Relaxed structures: Fm-3m Pt(110) on Fm-3m PtIn2(111)

8 cells of Pt(110) on 5 of PtIn2(111), with [001] along [1-21]; the film is strained by +1.4% and −0.6% in the plane and −0.2% along its normal. The learned potential PET-MAD placed the film on the substrate, for up to three pairs of terminations. DFT then relaxed up to 6 Å on each side of the interface, with the rest of the substrate held and the rest of the film rigid, and the same atoms of each slab alone.

The interface (In40Pt92), relaxed in r2SCAN+rVV10:
132
Lattice="0 7.8221 0 -11.2903 -3.9111 0 0 0 38.4" pbc="T T F"
In -11.285 -1.303 6.548
In -6.769 -1.303 6.548
In -9.027 2.608 6.548
In -4.511 2.608 6.548
In -2.253 6.519 6.548
Pt -9.027 0 7.383
Pt -4.511 0 7.383
Pt -11.285 3.911 7.383
Pt -6.769 3.911 7.383
Pt -2.253 3.911 7.383
In -9.027 -2.606 8.309
In -11.285 1.305 8.309
In -6.769 1.305 8.309
In -2.253 1.305 8.309
In -4.511 5.216 8.309
In -11.287 -3.909 10.149
In -9.029 0.002 10.149
In -4.513 0.002 10.149
In -6.771 3.913 10.149
In -2.255 3.913 10.149
Pt -9.032 -2.607 11.066
Pt -6.774 1.304 11.066
Pt -2.258 1.304 11.066
Pt -4.516 5.215 11.066
Pt 0 5.215 11.066
In -6.774 -1.304 11.987
In -9.032 2.607 11.987
In -4.516 2.607 11.987
In 0 2.607 11.987
In -2.258 6.519 11.987
In -9.032 -2.607 13.831
In -6.774 1.304 13.831
In -2.258 1.304 13.831
In -4.516 5.215 13.831
In 0 5.215 13.831
Pt -6.792 -1.304 14.73
Pt -4.506 2.621 14.706
Pt -2.226 6.516 14.733
Pt -11.274 -1.32 14.772
Pt -9.037 2.589 14.77
In -4.501 -0.018 15.568
In -6.772 3.895 15.646
In -9.03 -0.018 15.748
In -2.231 3.896 15.673
In -11.265 3.895 15.755
In -4.516 2.564 17.44
In -6.809 -1.361 17.493
In -2.223 6.457 17.508
In -11.277 -1.39 17.587
In -9.052 2.517 17.578
Pt -4.516 -0.078 18.219
Pt -6.769 3.833 18.335
Pt -2.281 3.835 18.376
Pt -9.01 -0.079 18.503
Pt -0.015 7.743 18.514
In -6.546 1.272 19.447
In -4.55 5.208 19.36
In -8.927 -2.692 19.505
In -2.48 1.259 19.458
In -0.082 5.128 19.51
Pt -4.463 3.008 20.742
Pt -7.357 -0.762 20.898
Pt -1.602 7.065 20.905
Pt -10.128 -0.701 20.97
Pt -4.476 -0.549 20.955
Pt -10.128 3.206 20.97
Pt -7.338 3.3 20.975
Pt -1.619 3.283 20.982
Pt -5.848 5.183 22.224
Pt -3.1 5.182 22.229
Pt -8.699 1.27 22.295
Pt -5.919 1.287 22.311
Pt -3.035 1.282 22.328
Pt -0.251 1.267 22.303
Pt -8.722 -2.638 22.373
Pt -0.238 5.182 22.377
Pt -10.12 -0.686 23.72
Pt -7.285 -0.685 23.697
Pt -4.478 -0.699 23.678
Pt -10.121 3.222 23.723
Pt -7.288 3.229 23.703
Pt -4.476 3.241 23.651
Pt -1.664 3.23 23.712
Pt -1.665 7.132 23.701
Pt -8.701 -2.647 25.096
Pt -8.704 1.266 25.078
Pt -5.879 1.268 25.071
Pt -3.074 1.264 25.076
Pt -0.246 1.266 25.081
Pt -5.88 5.174 25.054
Pt -3.075 5.176 25.06
Pt -0.247 5.174 25.099
Pt -10.121 -0.692 26.47
Pt -7.299 -0.692 26.47
Pt -4.476 -0.692 26.47
Pt -10.121 3.219 26.47
Pt -7.299 3.219 26.47
Pt -4.476 3.219 26.47
Pt -1.653 3.219 26.47
Pt -1.653 7.13 26.47
Pt -8.708 -2.647 27.825
Pt -8.708 1.264 27.825
Pt -5.885 1.264 27.825
Pt -3.063 1.264 27.825
Pt -0.24 1.264 27.825
Pt -5.885 5.175 27.825
Pt -3.063 5.175 27.825
Pt -0.24 5.175 27.825
Pt -10.118 -0.69 29.204
Pt -7.295 -0.69 29.204
Pt -4.473 -0.69 29.204
Pt -10.118 3.221 29.204
Pt -7.295 3.221 29.204
Pt -4.473 3.221 29.204
Pt -1.65 3.221 29.204
Pt -1.65 7.132 29.204
Pt -8.703 -2.647 30.699
Pt -8.703 1.264 30.699
Pt -5.881 1.265 30.699
Pt -3.058 1.264 30.699
Pt -0.235 1.265 30.699
Pt -5.881 5.176 30.699
Pt -3.058 5.176 30.699
Pt -0.235 5.176 30.699
Pt -10.111 -0.69 31.872
Pt -7.289 -0.69 31.872
Pt -4.466 -0.69 31.872
Pt -10.111 3.221 31.872
Pt -7.289 3.221 31.872
Pt -4.466 3.221 31.872
Pt -1.644 3.221 31.872
Pt -1.644 7.132 31.872

The strained slab of Fm-3m Pt(110) alone (Pt72), relaxed in r2SCAN+rVV10:
72
Lattice="0 7.8221 0 -11.2903 -3.9111 0 0 0 24" pbc="T T F"
Pt -10.113 -0.712 6.631
Pt -7.291 -0.712 6.631
Pt -4.468 -0.712 6.631
Pt -10.113 3.199 6.631
Pt -7.291 3.199 6.631
Pt -4.468 3.199 6.631
Pt -1.645 3.199 6.631
Pt -1.645 7.111 6.631
Pt -8.703 -2.667 7.782
Pt -8.704 1.244 7.782
Pt -5.881 1.244 7.782
Pt -3.058 1.244 7.782
Pt -0.236 1.244 7.782
Pt -5.881 5.155 7.782
Pt -3.058 5.155 7.782
Pt -0.236 5.155 7.782
Pt -10.119 -0.712 9.285
Pt -7.296 -0.712 9.285
Pt -4.474 -0.712 9.285
Pt -10.119 3.199 9.285
Pt -7.296 3.199 9.285
Pt -4.474 3.199 9.285
Pt -1.651 3.199 9.285
Pt -1.651 7.11 9.285
Pt -8.709 -2.668 10.618
Pt -8.709 1.244 10.618
Pt -5.886 1.244 10.617
Pt -3.063 1.244 10.617
Pt -0.241 1.244 10.618
Pt -5.886 5.155 10.617
Pt -3.063 5.155 10.617
Pt -0.241 5.155 10.618
Pt -10.12 -0.712 12.008
Pt -7.297 -0.712 12.008
Pt -4.474 -0.712 12.008
Pt -10.12 3.199 12.008
Pt -7.297 3.199 12.008
Pt -4.474 3.199 12.008
Pt -1.652 3.199 12.008
Pt -1.652 7.11 12.008
Pt -8.706 -2.667 13.364
Pt -8.706 1.244 13.364
Pt -5.884 1.244 13.364
Pt -3.061 1.244 13.364
Pt -0.239 1.244 13.364
Pt -5.884 5.155 13.364
Pt -3.061 5.155 13.364
Pt -0.239 5.156 13.364
Pt -10.116 -0.71 14.743
Pt -7.293 -0.71 14.743
Pt -4.471 -0.71 14.743
Pt -10.116 3.201 14.743
Pt -7.293 3.201 14.743
Pt -4.471 3.201 14.743
Pt -1.648 3.201 14.743
Pt -1.648 7.112 14.743
Pt -8.702 -2.666 16.237
Pt -8.702 1.245 16.237
Pt -5.879 1.245 16.237
Pt -3.056 1.245 16.237
Pt -0.234 1.245 16.237
Pt -5.879 5.156 16.237
Pt -3.056 5.156 16.237
Pt -0.234 5.156 16.237
Pt -10.11 -0.71 17.41
Pt -7.287 -0.71 17.41
Pt -4.465 -0.71 17.41
Pt -10.11 3.201 17.41
Pt -7.287 3.201 17.41
Pt -4.465 3.201 17.41
Pt -1.642 3.201 17.41
Pt -1.642 7.112 17.41
